Relaxed structures from a DFT study of an adatom of Mo on free-standing monolayer 2H-MoSe2

They can include metastable forms and reference structures, such as a clean host or a free molecule. Learned potentials proposed many of the starting structures, and made any amorphous part.

A slab (Mo37Se72, charge -2, net moment 8 μB), relaxed in r2SCAN+rVV10:
109
Lattice="19.822 0 0 -9.911 17.1663 0 0 0 19" pbc="T T F"
Se 3.303 1.906 6.924
Se 6.606 1.907 6.902
Se 9.912 1.907 6.895
Se 13.218 1.907 6.902
Se 16.521 1.906 6.924
Se -1.651 4.759 6.916
Se 1.653 4.759 6.916
Se 4.955 4.766 6.903
Se 8.259 4.767 6.894
Se 11.564 4.767 6.894
Se 14.868 4.766 6.902
Se -3.303 7.627 6.898
Se 0 7.622 6.903
Se 3.303 7.627 6.898
Se 6.608 7.629 6.895
Se 9.911 7.629 6.894
Se 13.215 7.629 6.895
Se -4.956 10.491 6.898
Se -1.652 10.489 6.896
Se 1.653 10.489 6.896
Se 4.957 10.491 6.898
Se 8.261 10.492 6.903
Se 11.562 10.492 6.902
Se -6.614 13.355 6.916
Se -3.308 13.354 6.903
Se 0.001 13.351 6.896
Se 3.31 13.354 6.903
Se 6.615 13.355 6.916
Se 9.912 13.353 6.924
Se -4.962 16.217 6.916
Se -1.653 16.212 6.898
Se 1.655 16.212 6.898
Se 4.964 16.216 6.916
Se 0.001 1.889 6.97
Se -8.273 16.22 6.97
Se 8.275 16.22 6.97
Mo 9.912 -0.001 8.549
Mo 8.261 2.861 8.549
Mo 11.562 2.861 8.549
Mo 6.61 5.722 8.549
Mo 9.911 5.722 8.546
Mo 13.213 5.723 8.549
Mo -4.955 8.582 8.548
Mo 4.956 8.582 8.548
Mo 8.26 8.58 8.549
Mo 11.563 8.58 8.549
Mo 0 11.444 8.548
Mo 0.001 -0.001 8.643
Mo 3.321 0.01 8.586
Mo 6.614 0.001 8.557
Mo 13.209 0.001 8.557
Mo 16.502 0.01 8.586
Mo 1.669 2.869 8.586
Mo 4.965 2.865 8.562
Mo 14.858 2.865 8.562
Mo 18.154 2.87 8.586
Mo -3.307 5.727 8.557
Mo 0.001 5.722 8.565
Mo 3.308 5.726 8.557
Mo -1.652 8.583 8.55
Mo 1.653 8.583 8.55
Mo -6.605 11.438 8.557
Mo -3.302 11.443 8.55
Mo 3.303 11.442 8.551
Mo 6.605 11.439 8.557
Mo 9.912 11.434 8.562
Mo -4.954 14.304 8.565
Mo -1.65 14.304 8.551
Mo 1.651 14.304 8.551
Mo 4.956 14.304 8.565
Mo 8.26 14.284 8.586
Mo 11.563 14.284 8.586
Se 3.327 1.919 10.237
Se 6.619 1.91 10.209
Se 9.912 1.907 10.202
Se 13.204 1.91 10.21
Se 16.497 1.92 10.237
Se -1.661 4.791 10.223
Se 1.662 4.791 10.223
Se 4.964 4.776 10.209
Se 8.263 4.769 10.2
Se 11.56 4.769 10.2
Se 14.859 4.776 10.209
Se -3.305 7.636 10.205
Se 0 7.636 10.207
Se 3.306 7.635 10.205
Se 6.609 7.628 10.201
Se 9.911 7.626 10.201
Se 13.214 7.628 10.201
Se -4.95 10.485 10.204
Se -1.65 10.491 10.202
Se 1.651 10.491 10.202
Se 4.951 10.485 10.205
Se 8.257 10.479 10.209
Se 11.566 10.479 10.209
Se -6.591 13.331 10.223
Se -3.296 13.347 10.207
Se 0.001 13.349 10.203
Se 3.297 13.347 10.207
Se 6.592 13.331 10.224
Se 9.911 13.325 10.237
Se -4.93 16.209 10.223
Se -1.644 16.21 10.205
Se 1.646 16.21 10.205
Se 4.931 16.208 10.223
Se 0.001 1.974 10.277
Se -8.199 16.177 10.276
Se 8.201 16.178 10.276
Mo -9.91 17.164 12.106

A slab (Mo37Se72), relaxed in r2SCAN+rVV10:
109
Lattice="19.822 0 0 -9.911 17.1663 0 0 0 19" pbc="T T F"
Se 3.306 1.923 6.845
Se 13.212 1.923 6.845
Se 0.006 1.955 6.805
Se 16.513 1.954 6.805
Se -8.196 16.159 6.757
Se -4.932 16.2 6.837
Se 1.629 16.2 6.837
Se 4.893 16.159 6.758
Se 8.259 16.259 6.768
Se 6.611 1.917 6.858
Se 9.908 1.917 6.858
Se -1.652 4.768 6.886
Se 1.665 4.765 6.885
Se 4.961 4.786 6.878
Se 8.259 4.788 6.878
Se 11.558 4.786 6.878
Se 14.854 4.765 6.885
Se -3.308 7.617 6.891
Se 0.004 7.617 6.891
Se 3.313 7.636 6.892
Se 6.612 7.65 6.891
Se 9.906 7.649 6.891
Se 13.206 7.636 6.892
Se -4.958 10.475 6.88
Se -1.652 10.469 6.88
Se 1.654 10.475 6.88
Se 4.972 10.507 6.885
Se 8.259 10.514 6.886
Se 11.546 10.507 6.885
Se -6.601 13.329 6.852
Se -3.298 13.331 6.858
Se -0.005 13.331 6.858
Se 3.298 13.329 6.852
Se 6.652 13.394 6.875
Se 9.867 13.394 6.875
Se -1.652 16.205 6.851
Mo 0.063 0.012 8.377
Mo 16.456 0.012 8.377
Mo 1.647 2.831 8.513
Mo 14.872 2.831 8.513
Mo 18.17 2.838 8.518
Mo 4.957 2.864 8.517
Mo 8.259 2.868 8.521
Mo 11.562 2.864 8.517
Mo 0.004 5.704 8.544
Mo 3.31 5.722 8.544
Mo 6.61 5.734 8.541
Mo 9.909 5.733 8.541
Mo 13.209 5.722 8.544
Mo 16.515 5.704 8.544
Mo -1.652 8.567 8.545
Mo 1.654 8.576 8.546
Mo 4.963 8.6 8.548
Mo 8.259 8.607 8.55
Mo 11.556 8.6 8.548
Mo 14.864 8.576 8.546
Mo -6.608 11.444 8.531
Mo -3.303 11.434 8.53
Mo 0 11.434 8.53
Mo 3.305 11.444 8.531
Mo 6.623 11.484 8.536
Mo 9.896 11.484 8.536
Mo -8.258 14.308 8.49
Mo -4.951 14.298 8.504
Mo -1.652 14.297 8.513
Mo 1.648 14.298 8.504
Mo 4.955 14.308 8.49
Mo 8.259 14.467 8.526
Mo -6.6 17.159 8.468
Mo -3.301 17.164 8.506
Mo -0.003 17.164 8.506
Mo 3.297 17.159 8.468
Se -8.273 16.212 10.112
Se 4.97 16.212 10.112
Se -0.043 1.848 10.224
Se 16.561 1.848 10.224
Se 3.31 1.878 10.155
Se 6.608 1.901 10.17
Se 9.911 1.901 10.17
Se 13.208 1.878 10.155
Se -1.652 4.744 10.19
Se 1.659 4.736 10.188
Se 14.86 4.736 10.188
Se 4.962 4.761 10.193
Se 8.259 4.768 10.192
Se 11.557 4.761 10.193
Se -3.307 7.615 10.202
Se 0.003 7.615 10.202
Se 3.312 7.633 10.203
Se 6.611 7.643 10.204
Se 9.908 7.643 10.204
Se 13.207 7.633 10.203
Se -4.958 10.493 10.193
Se -1.652 10.485 10.192
Se 1.654 10.493 10.194
Se 4.969 10.525 10.195
Se 8.259 10.532 10.204
Se 11.55 10.525 10.195
Se -6.614 13.364 10.164
Se -3.305 13.353 10.173
Se 0.002 13.353 10.173
Se 3.31 13.364 10.164
Se 6.639 13.448 10.17
Se 9.88 13.448 10.17
Se -4.966 16.212 10.151
Se -1.652 16.21 10.165
Se 1.662 16.212 10.151
Mo 8.26 16.969 10.302
Se 8.26 15.8 12.243

A slab (Mo37Se72), relaxed in HSE06:
109
Lattice="19.6876 0 0 -9.8438 17.05 0 0 0 19" pbc="T T F"
Se 0.008 1.939 6.805
Se 3.284 1.91 6.842
Se 13.123 1.91 6.842
Se 16.399 1.938 6.806
Se -6.557 13.239 6.848
Se 3.277 13.239 6.848
Se -8.142 16.051 6.758
Se -4.898 16.09 6.831
Se -1.64 16.095 6.844
Se 1.618 16.09 6.831
Se 4.861 16.051 6.758
Se 8.204 16.15 6.779
Se 6.567 1.904 6.851
Se 9.841 1.904 6.852
Se -1.64 4.73 6.884
Se 1.653 4.73 6.882
Se 14.754 4.73 6.882
Se 4.927 4.754 6.871
Se 8.204 4.756 6.871
Se 11.48 4.754 6.872
Se -3.285 7.563 6.886
Se 0.004 7.563 6.885
Se 3.291 7.584 6.886
Se 6.568 7.598 6.886
Se 9.839 7.598 6.886
Se 13.116 7.584 6.887
Se -4.924 10.403 6.874
Se -1.64 10.397 6.873
Se 1.644 10.403 6.874
Se 4.941 10.438 6.882
Se 8.204 10.444 6.883
Se 11.466 10.437 6.882
Se -3.276 13.239 6.852
Se -0.004 13.24 6.852
Se 6.611 13.308 6.878
Se 9.797 13.307 6.878
Mo 0.067 0.014 8.377
Mo 16.341 0.013 8.377
Mo 1.639 2.81 8.504
Mo 4.925 2.845 8.504
Mo 8.204 2.849 8.507
Mo 11.483 2.845 8.504
Mo 14.769 2.81 8.505
Mo 18.048 2.815 8.512
Mo 0.004 5.664 8.533
Mo 3.289 5.683 8.532
Mo 6.565 5.695 8.528
Mo 9.842 5.694 8.528
Mo 13.119 5.683 8.532
Mo 16.404 5.664 8.534
Mo -1.64 8.508 8.532
Mo 1.643 8.517 8.533
Mo 4.93 8.542 8.535
Mo 8.204 8.548 8.538
Mo 11.478 8.542 8.536
Mo 14.764 8.517 8.533
Mo -6.562 11.367 8.519
Mo -3.28 11.355 8.517
Mo 0 11.355 8.517
Mo 3.282 11.367 8.519
Mo 6.58 11.407 8.528
Mo 9.828 11.407 8.528
Mo -8.2 14.211 8.482
Mo -4.916 14.201 8.491
Mo -1.64 14.2 8.499
Mo 1.636 14.201 8.491
Mo 4.92 14.211 8.482
Mo 8.204 14.37 8.525
Mo -6.551 17.044 8.458
Mo -3.277 17.048 8.492
Mo -0.003 17.048 8.492
Mo 3.27 17.044 8.458
Se 3.293 1.865 10.138
Se 6.565 1.888 10.149
Se 9.842 1.888 10.149
Se 13.114 1.865 10.138
Se -6.565 13.272 10.146
Se 3.285 13.272 10.146
Se -8.208 16.101 10.098
Se -4.928 16.101 10.131
Se -1.64 16.099 10.144
Se 1.647 16.101 10.132
Se 4.927 16.101 10.098
Se -0.039 1.838 10.209
Se 16.446 1.838 10.21
Se -1.64 4.711 10.173
Se 1.65 4.705 10.169
Se 4.929 4.729 10.173
Se 8.204 4.735 10.171
Se 11.478 4.729 10.173
Se 14.758 4.705 10.17
Se -3.284 7.563 10.183
Se 0.003 7.563 10.183
Se 3.29 7.582 10.183
Se 6.566 7.591 10.185
Se 9.841 7.591 10.185
Se 13.118 7.582 10.183
Se -4.923 10.421 10.173
Se -1.64 10.414 10.171
Se 1.642 10.421 10.173
Se 4.935 10.454 10.176
Se 8.204 10.458 10.188
Se 11.473 10.454 10.177
Se -3.282 13.262 10.152
Se 0.001 13.262 10.152
Se 6.59 13.357 10.157
Se 9.818 13.357 10.157
Mo 8.204 16.848 10.298
Se 8.204 15.709 12.242

A slab (Mo37Se72, charge +1, net moment 5 μB), relaxed in HSE06:
109
Lattice="19.6876 0 0 -9.8438 17.05 0 0 0 19" pbc="T T F"
Se 6.561 1.897 6.935
Se 9.844 1.897 6.925
Se 13.127 1.897 6.935
Se -1.644 4.728 6.946
Se 1.643 4.728 6.946
Se 4.923 4.733 6.935
Se 8.203 4.736 6.925
Se 11.484 4.736 6.925
Se 14.764 4.733 6.935
Se -3.283 7.576 6.926
Se 0 7.57 6.931
Se 3.283 7.575 6.926
Se 6.564 7.577 6.925
Se 9.844 7.577 6.925
Se 13.123 7.577 6.925
Se -4.925 10.419 6.926
Se -1.642 10.419 6.923
Se 1.642 10.419 6.923
Se 4.925 10.419 6.926
Se 8.206 10.42 6.935
Se 11.481 10.42 6.935
Se -6.571 13.263 6.946
Se -3.288 13.265 6.93
Se 0 13.263 6.923
Se 3.288 13.265 6.931
Se 6.571 13.262 6.946
Se -4.927 16.109 6.946
Se -1.642 16.105 6.926
Se 1.642 16.105 6.926
Se 4.927 16.109 6.946
Se 0 1.882 6.999
Se 3.282 1.895 6.956
Se 16.406 1.895 6.956
Se 9.844 13.26 6.956
Se -8.214 16.109 6.999
Se 8.213 16.109 6.999
Mo 3.3 0.011 8.618
Mo 6.57 0.002 8.586
Mo 9.844 0.002 8.576
Mo 13.118 0.002 8.586
Mo 16.388 0.011 8.618
Mo 4.928 2.845 8.596
Mo 8.206 2.844 8.579
Mo 11.482 2.844 8.579
Mo 14.759 2.846 8.596
Mo 1.659 2.852 8.618
Mo 18.028 2.852 8.618
Mo 0 5.682 8.592
Mo 3.286 5.689 8.586
Mo 6.566 5.684 8.579
Mo 9.844 5.683 8.575
Mo 13.122 5.685 8.579
Mo 16.401 5.689 8.586
Mo -1.642 8.525 8.576
Mo 1.642 8.525 8.576
Mo 4.923 8.524 8.576
Mo 8.204 8.521 8.579
Mo 11.484 8.521 8.579
Mo 14.764 8.524 8.576
Mo -3.282 11.366 8.576
Mo 0 11.367 8.572
Mo 3.282 11.366 8.576
Mo 6.56 11.36 8.586
Mo 9.844 11.359 8.596
Mo 13.127 11.36 8.586
Mo -4.923 14.209 8.592
Mo -1.64 14.21 8.576
Mo 1.64 14.21 8.576
Mo 4.923 14.209 8.592
Mo 8.203 14.187 8.618
Mo 11.484 14.187 8.618
Mo 0 0 8.663
Se 6.578 1.897 10.237
Se 9.844 1.895 10.228
Se 13.11 1.897 10.237
Se 4.932 4.748 10.237
Se 8.207 4.738 10.229
Se 11.481 4.738 10.229
Se 14.755 4.748 10.237
Se -1.654 4.765 10.248
Se 1.653 4.765 10.248
Se -3.284 7.587 10.23
Se 0 7.587 10.231
Se 3.284 7.587 10.23
Se 6.563 7.577 10.229
Se 9.844 7.573 10.229
Se 13.124 7.577 10.228
Se -4.916 10.412 10.23
Se -1.639 10.421 10.225
Se 1.639 10.421 10.225
Se 4.915 10.412 10.23
Se 8.198 10.404 10.237
Se 11.49 10.405 10.237
Se -6.544 13.236 10.248
Se 6.544 13.236 10.248
Se -3.273 13.257 10.23
Se 0 13.259 10.225
Se 3.273 13.257 10.231
Se -4.891 16.099 10.248
Se -1.631 16.101 10.23
Se 1.631 16.101 10.23
Se 4.89 16.099 10.248
Se 3.306 1.909 10.262
Se 16.382 1.909 10.262
Se 0 1.97 10.282
Se 9.844 13.233 10.262
Se -8.138 16.065 10.282
Se 8.137 16.065 10.282
Mo 0.001 -0.001 12.077

A slab (Mo37Se72), relaxed in HSE06:
109
Lattice="19.6876 0 0 -9.8438 17.05 0 0 0 19" pbc="T T F"
Se 0 2.083 7.505
Se 9.844 1.933 7.637
Se 0 13.217 7.647
Se -1.618 16.085 7.616
Se 1.619 16.085 7.616
Se 3.322 1.859 7.713
Se 6.578 1.929 7.653
Se 13.11 1.929 7.653
Se 16.366 1.859 7.712
Se -1.663 4.719 7.712
Se 1.663 4.719 7.713
Se 4.938 4.763 7.701
Se 8.213 4.798 7.687
Se 11.475 4.798 7.687
Se 14.75 4.763 7.7
Se 0 7.54 7.704
Se -3.293 7.567 7.715
Se 3.293 7.567 7.715
Se 6.591 7.632 7.743
Se 13.097 7.632 7.743
Se -4.941 10.416 7.749
Se -1.645 10.379 7.693
Se 1.645 10.379 7.693
Se 4.941 10.416 7.749
Se -3.271 13.223 7.686
Se 3.272 13.223 7.685
Se -4.87 16.078 7.717
Se 4.87 16.079 7.717
Se 9.844 7.659 7.76
Se 8.255 10.517 7.836
Se 11.433 10.517 7.836
Se -6.558 13.256 7.813
Se 6.558 13.256 7.813
Se -8.038 16.021 7.76
Se 8.038 16.021 7.759
Se 9.844 13.454 8.048
Mo -0.001 0.062 8.981
Mo 6.647 0.015 9.289
Mo 9.844 0.006 9.265
Mo 13.04 0.015 9.288
Mo 1.664 2.788 9.327
Mo 18.024 2.788 9.327
Mo 4.951 2.857 9.336
Mo 8.217 2.873 9.303
Mo 11.471 2.874 9.303
Mo 14.737 2.857 9.335
Mo 0 11.338 9.327
Mo -1.613 14.194 9.297
Mo 1.614 14.194 9.297
Mo 3.409 -0.001 9.424
Mo 16.279 -0.001 9.424
Mo 0 5.647 9.353
Mo 3.293 5.674 9.362
Mo 6.577 5.709 9.359
Mo 9.844 5.722 9.361
Mo 13.111 5.709 9.359
Mo 16.395 5.674 9.362
Mo -4.913 8.516 9.386
Mo -1.636 8.495 9.356
Mo 1.636 8.495 9.356
Mo 4.913 8.516 9.386
Mo 8.208 8.572 9.431
Mo 11.48 8.571 9.431
Mo -3.252 11.346 9.36
Mo 3.253 11.346 9.36
Mo -6.533 11.362 9.45
Mo 6.533 11.362 9.449
Mo -4.836 14.173 9.392
Mo 4.836 14.173 9.392
Mo 9.844 11.458 9.539
Mo -7.967 14.257 9.632
Mo 7.968 14.258 9.631
Se 0 1.665 10.914
Se 9.844 1.897 10.934
Se -1.584 16.104 10.937
Se 1.584 16.104 10.937
Se 3.329 1.922 11.007
Se 6.61 1.906 10.958
Se 13.078 1.906 10.957
Se 16.359 1.922 11.007
Se -1.643 4.679 10.987
Se 1.644 4.679 10.987
Se 4.944 4.737 11.003
Se 8.214 4.739 10.991
Se 11.474 4.739 10.991
Se 14.744 4.737 11.003
Se 0 7.537 11.006
Se -3.264 7.552 11.022
Se 3.265 7.553 11.022
Se 6.555 7.577 11.04
Se 13.133 7.577 11.04
Se -4.858 10.387 11.048
Se -1.614 10.392 11
Se 1.615 10.392 11
Se 4.859 10.387 11.048
Se -3.179 13.24 11.006
Se 0 13.248 10.958
Se 3.179 13.24 11.006
Se -4.702 16.116 10.99
Se 4.703 16.116 10.99
Mo 9.844 16.057 10.988
Se 9.844 7.583 11.058
Se 8.182 10.442 11.123
Se 11.506 10.442 11.123
Se -6.35 13.175 11.152
Se 6.351 13.175 11.151
Se 9.844 13.441 11.244
Se -7.508 15.951 11.495
Se 7.509 15.952 11.495

A slab (Mo37Se72, net moment 6 μB), relaxed in HSE06:
109
Lattice="19.6876 0 0 -9.8438 17.05 0 0 0 19" pbc="T T F"
Se 3.282 1.895 6.841
Se 6.562 1.895 6.829
Se 9.844 1.895 6.824
Se 13.126 1.895 6.829
Se 16.406 1.895 6.841
Se -1.641 4.729 6.838
Se 1.642 4.729 6.838
Se 4.922 4.736 6.829
Se 8.203 4.736 6.824
Se 11.485 4.736 6.824
Se 14.766 4.736 6.829
Se -3.281 7.577 6.827
Se 0 7.573 6.83
Se 3.281 7.577 6.827
Se 6.562 7.578 6.824
Se 9.844 7.578 6.824
Se 13.126 7.578 6.824
Se -4.923 10.421 6.827
Se -1.641 10.42 6.826
Se 1.641 10.42 6.826
Se 4.923 10.421 6.827
Se 8.204 10.42 6.829
Se 11.484 10.42 6.829
Se -6.569 13.265 6.838
Se -3.286 13.264 6.83
Se 0 13.262 6.826
Se 3.286 13.264 6.83
Se 6.57 13.265 6.838
Se 9.844 13.261 6.841
Se -4.928 16.108 6.838
Se -1.642 16.103 6.827
Se 1.642 16.103 6.827
Se 4.928 16.108 6.838
Se 0 1.883 6.867
Se -8.213 16.109 6.867
Se 8.213 16.109 6.867
Mo 0 0 8.53
Mo 3.291 0.012 8.497
Mo 6.567 0.001 8.481
Mo 9.844 0.001 8.476
Mo 13.121 0.001 8.481
Mo 16.397 0.012 8.497
Mo 1.655 2.845 8.497
Mo 4.928 2.846 8.483
Mo 8.205 2.843 8.475
Mo 11.483 2.843 8.475
Mo 14.76 2.846 8.483
Mo 18.033 2.845 8.497
Mo -3.284 5.687 8.481
Mo 0 5.682 8.486
Mo 3.284 5.687 8.481
Mo 6.564 5.685 8.475
Mo 9.844 5.684 8.473
Mo 13.123 5.685 8.475
Mo -4.922 8.525 8.475
Mo -1.641 8.526 8.477
Mo 1.641 8.526 8.477
Mo 4.922 8.525 8.475
Mo 8.203 8.523 8.475
Mo 11.485 8.523 8.475
Mo -6.561 11.363 8.481
Mo -3.281 11.367 8.477
Mo 0 11.367 8.475
Mo 3.281 11.367 8.477
Mo 6.561 11.363 8.481
Mo 9.844 11.36 8.483
Mo -4.923 14.209 8.486
Mo -1.64 14.209 8.477
Mo 1.641 14.209 8.477
Mo 4.923 14.209 8.486
Mo 8.208 14.195 8.497
Mo 11.48 14.195 8.497
Se 6.571 1.897 10.13
Se 9.844 1.895 10.126
Se 13.117 1.897 10.13
Se 16.388 1.906 10.15
Se -1.647 4.75 10.138
Se 1.647 4.75 10.138
Se 4.928 4.742 10.13
Se 8.205 4.738 10.124
Se 11.483 4.738 10.124
Se 14.76 4.742 10.13
Se -3.283 7.582 10.128
Se 0 7.582 10.129
Se 3.283 7.582 10.128
Se 6.563 7.578 10.126
Se 9.844 7.576 10.124
Se 13.125 7.578 10.126
Se -4.919 10.417 10.128
Se -1.64 10.42 10.126
Se 1.64 10.42 10.126
Se 4.919 10.417 10.128
Se 8.201 10.411 10.13
Se 11.487 10.411 10.13
Se -6.554 13.249 10.138
Se 6.555 13.249 10.138
Se 9.844 13.24 10.15
Se -3.278 13.26 10.129
Se 0 13.261 10.126
Se 3.278 13.26 10.129
Se -4.907 16.102 10.138
Se -1.636 16.102 10.128
Se 1.637 16.102 10.128
Se 4.908 16.102 10.138
Se 0 1.93 10.178
Se 3.3 1.906 10.15
Se -8.173 16.086 10.178
Se 8.173 16.086 10.178
Mo 0.001 0.001 12.176

A slab (Mo37Se72, charge -1, net moment 1 μB), relaxed in HSE06:
109
Lattice="19.6876 0 0 -9.8438 17.05 0 0 0 19" pbc="T T F"
Se 0 2.158 7.468
Se 6.572 1.921 7.695
Se 9.844 1.927 7.679
Se 13.116 1.921 7.695
Se -1.667 4.744 7.735
Se 1.667 4.744 7.735
Se 4.937 4.76 7.734
Se 8.212 4.79 7.726
Se 11.476 4.79 7.726
Se 14.751 4.76 7.734
Se -3.293 7.574 7.747
Se 0 7.556 7.731
Se 3.293 7.574 7.747
Se -1.643 10.385 7.728
Se 1.644 10.385 7.728
Se -3.269 13.222 7.728
Se 0 13.218 7.687
Se 3.269 13.222 7.728
Se -1.622 16.083 7.66
Se 1.622 16.083 7.66
Se 3.314 1.849 7.751
Se 16.374 1.849 7.751
Se 6.589 7.628 7.781
Se 13.099 7.628 7.781
Se 9.844 7.653 7.798
Se -4.935 10.413 7.788
Se 4.936 10.413 7.788
Se -6.543 13.243 7.844
Se 6.543 13.243 7.843
Se -8.069 16.013 7.842
Se 8.07 16.013 7.842
Se -4.881 16.07 7.763
Se 4.881 16.07 7.763
Se 8.246 10.512 7.877
Se 11.442 10.512 7.878
Se 9.844 13.446 8.085
Mo 0 0.186 9.034
Mo 6.64 0.008 9.332
Mo 9.844 0.003 9.308
Mo 13.048 0.008 9.332
Mo 1.647 2.818 9.341
Mo 18.041 2.818 9.341
Mo 8.214 2.867 9.343
Mo 11.474 2.867 9.343
Mo -1.611 14.192 9.339
Mo 1.612 14.192 9.339
Mo 4.943 2.857 9.369
Mo 14.745 2.857 9.369
Mo 0 5.667 9.376
Mo 3.295 5.685 9.393
Mo 6.574 5.704 9.395
Mo 9.844 5.715 9.398
Mo 13.114 5.704 9.395
Mo 16.393 5.685 9.393
Mo -4.909 8.513 9.422
Mo -1.634 8.5 9.389
Mo 1.635 8.5 9.389
Mo 4.909 8.513 9.422
Mo -3.248 11.342 9.4
Mo 0 11.339 9.365
Mo 3.248 11.342 9.4
Mo -4.833 14.162 9.437
Mo 4.833 14.162 9.437
Mo 8.206 8.565 9.468
Mo 11.482 8.565 9.468
Mo -6.518 11.354 9.493
Mo 6.518 11.354 9.493
Mo -6.441 17.039 9.466
Mo 6.442 17.039 9.466
Mo 9.844 11.446 9.575
Mo -7.939 14.201 9.676
Mo 7.94 14.201 9.676
Mo 9.844 16.031 10.882
Se 0 1.752 10.975
Se 3.307 1.927 11.03
Se 6.599 1.903 10.994
Se 9.844 1.894 10.974
Se 13.089 1.903 10.994
Se 16.381 1.927 11.03
Se -1.642 4.696 11.012
Se 1.642 4.696 11.012
Se 4.938 4.735 11.036
Se 8.211 4.734 11.027
Se 11.477 4.734 11.027
Se 14.75 4.735 11.036
Se 0 7.544 11.038
Se -1.611 10.391 11.038
Se 1.611 10.391 11.038
Se -3.174 13.236 11.047
Se 0 13.246 10.999
Se 3.174 13.236 11.047
Se -4.716 16.108 11.034
Se -1.587 16.101 10.978
Se 1.588 16.101 10.978
Se 4.716 16.108 11.034
Se -3.261 7.555 11.056
Se 3.262 7.555 11.056
Se 6.552 7.572 11.075
Se 9.844 7.578 11.092
Se 13.136 7.572 11.075
Se -4.85 10.377 11.088
Se 4.85 10.378 11.088
Se 8.179 10.434 11.16
Se 11.509 10.434 11.16
Se -6.328 13.156 11.215
Se 6.329 13.156 11.215
Se 9.844 13.407 11.254
Se -7.538 15.94 11.532
Se 7.539 15.94 11.531

A slab (Mo37Se72, charge -1, net moment 7 μB), relaxed in HSE06:
109
Lattice="19.6876 0 0 -9.8438 17.05 0 0 0 19" pbc="T T F"
Se 3.281 1.894 6.849
Se 6.563 1.894 6.834
Se 9.844 1.895 6.83
Se 13.125 1.894 6.834
Se 16.407 1.894 6.85
Se -1.642 4.729 6.844
Se 1.642 4.729 6.845
Se 4.921 4.737 6.834
Se 8.203 4.736 6.828
Se 11.485 4.736 6.828
Se 14.766 4.737 6.834
Se -3.28 7.577 6.831
Se 0 7.574 6.836
Se 3.28 7.577 6.831
Se 6.563 7.577 6.83
Se 9.844 7.578 6.828
Se 13.125 7.578 6.83
Se -4.922 10.421 6.831
Se -1.642 10.419 6.83
Se 1.641 10.419 6.83
Se 4.922 10.421 6.831
Se 8.202 10.419 6.834
Se 11.485 10.42 6.834
Se -6.57 13.263 6.844
Se -3.285 13.263 6.836
Se 0 13.262 6.83
Se 3.284 13.263 6.836
Se 6.57 13.263 6.844
Se 9.844 13.261 6.849
Se -4.928 16.108 6.844
Se -1.642 16.102 6.831
Se 1.642 16.102 6.831
Se 4.928 16.108 6.844
Se 0 1.884 6.879
Se -8.212 16.108 6.879
Se 8.212 16.108 6.879
Mo 0 0 8.54
Mo 3.295 0.01 8.503
Mo 6.568 0 8.484
Mo 9.844 -0.001 8.477
Mo 13.12 0 8.484
Mo 16.393 0.009 8.503
Mo 1.656 2.848 8.503
Mo 4.93 2.846 8.486
Mo 8.205 2.843 8.478
Mo 11.483 2.843 8.478
Mo 14.758 2.847 8.486
Mo 18.032 2.848 8.503
Mo -3.284 5.688 8.484
Mo 0 5.683 8.489
Mo 3.283 5.688 8.484
Mo 6.565 5.684 8.478
Mo 9.844 5.683 8.476
Mo 13.123 5.684 8.478
Mo -4.921 8.526 8.478
Mo -1.642 8.527 8.479
Mo 1.641 8.527 8.479
Mo 4.921 8.525 8.478
Mo 8.203 8.523 8.478
Mo 11.484 8.523 8.478
Mo -6.56 11.362 8.484
Mo -3.281 11.365 8.479
Mo 0 11.367 8.478
Mo 3.28 11.365 8.479
Mo 6.559 11.362 8.484
Mo 9.843 11.357 8.486
Mo -4.923 14.209 8.489
Mo -1.639 14.209 8.479
Mo 1.639 14.209 8.479
Mo 4.922 14.209 8.489
Mo 8.205 14.192 8.503
Mo 11.483 14.192 8.503
Se 6.572 1.896 10.13
Se 9.844 1.896 10.125
Se 13.116 1.896 10.13
Se 4.928 4.743 10.13
Se 8.205 4.737 10.125
Se 11.483 4.737 10.125
Se 14.759 4.744 10.13
Se -1.649 4.752 10.14
Se 1.648 4.752 10.14
Se -3.282 7.583 10.128
Se 0 7.584 10.129
Se 3.282 7.583 10.128
Se 6.563 7.577 10.125
Se 9.844 7.576 10.125
Se 13.124 7.577 10.125
Se -4.918 10.417 10.128
Se -1.64 10.42 10.126
Se 1.64 10.42 10.126
Se 4.918 10.416 10.128
Se 8.2 10.41 10.13
Se 11.487 10.41 10.13
Se -6.553 13.246 10.14
Se 6.552 13.246 10.14
Se -3.276 13.258 10.129
Se 0 13.261 10.126
Se 3.276 13.258 10.129
Se -4.904 16.102 10.14
Se -1.636 16.101 10.128
Se 1.636 16.101 10.128
Se 4.904 16.101 10.14
Se 0 1.937 10.177
Se 3.3 1.905 10.152
Se 16.388 1.905 10.151
Se 9.844 13.24 10.152
Se -8.166 16.081 10.177
Se 8.166 16.081 10.177
Mo -0.001 -0.001 12.172
